Relaxed crystal structures

Rb2Na4O3 (P-3m1), relaxed in r2SCAN+rVV10:
{"group": "P-3m1", "cell": {"a": 3.952, "c": 12.02}, "sites": [["O", "1a", 0, 0, 0], ["O", "2d", "1/3", "2/3", 0.2608], ["Na", "2d", "1/3", "2/3", 0.0647], ["Na", "2c", 0, 0, 0.1942], ["Rb", "2d", "2/3", "1/3", 0.3747]]}

Rb2Na4O3 (R-3m), relaxed in r2SCAN+rVV10:
{"group": "R-3m", "cell": {"a": 3.937, "c": 37.087}, "sites": [["O", "3a", 0, 0, 0], ["O", "6c", 0, 0, 0.418], ["Na", "6c", 0, 0, 0.3544], ["Na", "6c", 0, 0, 0.0632], ["Rb", "6c", 0, 0, 0.7888]]}

RbBeAs (C2/m), relaxed in r2SCAN+rVV10:
{"group": "I2/m", "cell": {"a": 8.097, "b": 3.85, "c": 10.569, "beta": 89.74}, "sites": [["Rb", "4i", 0.7685, 0, 0.9432], ["Be", "4i", 0.1763, 0, 0.7453], ["As", "4i", 0.548, 0, 0.2742]]}

RbBeAs (C2/m), relaxed in r2SCAN+rVV10:
{"group": "I2/m", "cell": {"a": 13.222, "b": 3.837, "c": 6.283, "beta": 101.79}, "sites": [["Rb", "4i", 0.5901, 0, 0.2805], ["Be", "4i", 0.2836, 0, 0.2018], ["As", "4i", 0.1398, 0, 0.3386]]}

RbAlSi (C2/m), relaxed in r2SCAN+rVV10:
{"group": "I2/m", "cell": {"a": 14.498, "b": 4.174, "c": 6.277, "beta": 102.02}, "sites": [["Rb", "4i", 0.5799, 0, 0.2797], ["Al", "4i", 0.2783, 0, 0.1522], ["Si", "4i", 0.1338, 0, 0.3282]]}

RbZnSb (C2/m), relaxed in r2SCAN+rVV10:
{"group": "I2/m", "cell": {"a": 14.655, "b": 4.391, "c": 6.475, "beta": 102.95}, "sites": [["Rb", "4i", 0.5925, 0, 0.2946], ["Zn", "4i", 0.2792, 0, 0.1695], ["Sb", "4i", 0.1257, 0, 0.3433]]}

RbSiB (C2/m), relaxed in PBEsol:
{"group": "I2/m", "cell": {"a": 13.587, "b": 3.156, "c": 6.484, "beta": 105.11}, "sites": [["Rb", "4i", 0.601, 0, 0.3025], ["B", "4i", 0.268, 0, 0.2151], ["Si", "4i", 0.1437, 0, 0.3427]]}

Rb2Be4SiAs2 (P2/m), relaxed in r2SCAN+rVV10:
{"group": "P2/m", "cell": {"a": 10.865, "b": 3.808, "c": 6.527, "beta": 123.63}, "sites": [["Rb", "2n", 0.1496, 0.5, 0.3784], ["As", "2m", 0.1774, 0, -0.0587], ["Be", "2n", 0.2887, 0.5, -0.014], ["Be", "2m", 0.3949, 0, 0.9924], ["Si", "1e", 0.5, 0.5, 0]]}

Rb2Li4O3 (C2/m), relaxed in r2SCAN+rVV10:
{"group": "I2/m", "cell": {"a": 9.485, "b": 3.332, "c": 8.956, "beta": 106.95}, "sites": [["O", "2a", 0, 0, 0], ["O", "4i", 0.4774, 0, 0.7884], ["Li", "4i", 0.5558, 0, 0.6215], ["Li", "4i", 0.9561, 0, 0.204], ["Rb", "4i", 0.8269, 0, 0.4722]]}

RbBeAs (P21/m), relaxed in r2SCAN+rVV10:
{"group": "P2_1/m", "cell": {"a": 6.053, "b": 3.854, "c": 7.298, "beta": 104.3}, "sites": [["As", "2e", 0.1918, 0.25, 0.2065], ["Be", "2e", 0.9175, 0.25, 0.9375], ["Rb", "2e", 0.687, 0.75, 0.301]]}

RbBeAs (P4/nmm), relaxed in r2SCAN:
{"group": "P4/nmm", "origin": 2, "cell": {"a": 4.071, "c": 8.555}, "sites": [["Be", "2a", 0.75, 0.25, 0], ["Rb", "2c", 0.25, 0.25, 0.6657], ["As", "2c", 0.25, 0.25, 0.1465]]}

RbBeSb (C2/m), relaxed in r2SCAN+rVV10:
{"group": "I2/m", "cell": {"a": 14.148, "b": 4.093, "c": 6.567, "beta": 102.61}, "sites": [["Rb", "4i", 0.5944, 0, 0.2902], ["Be", "4i", 0.2805, 0, 0.2035], ["Sb", "4i", 0.1337, 0, 0.3397]]}
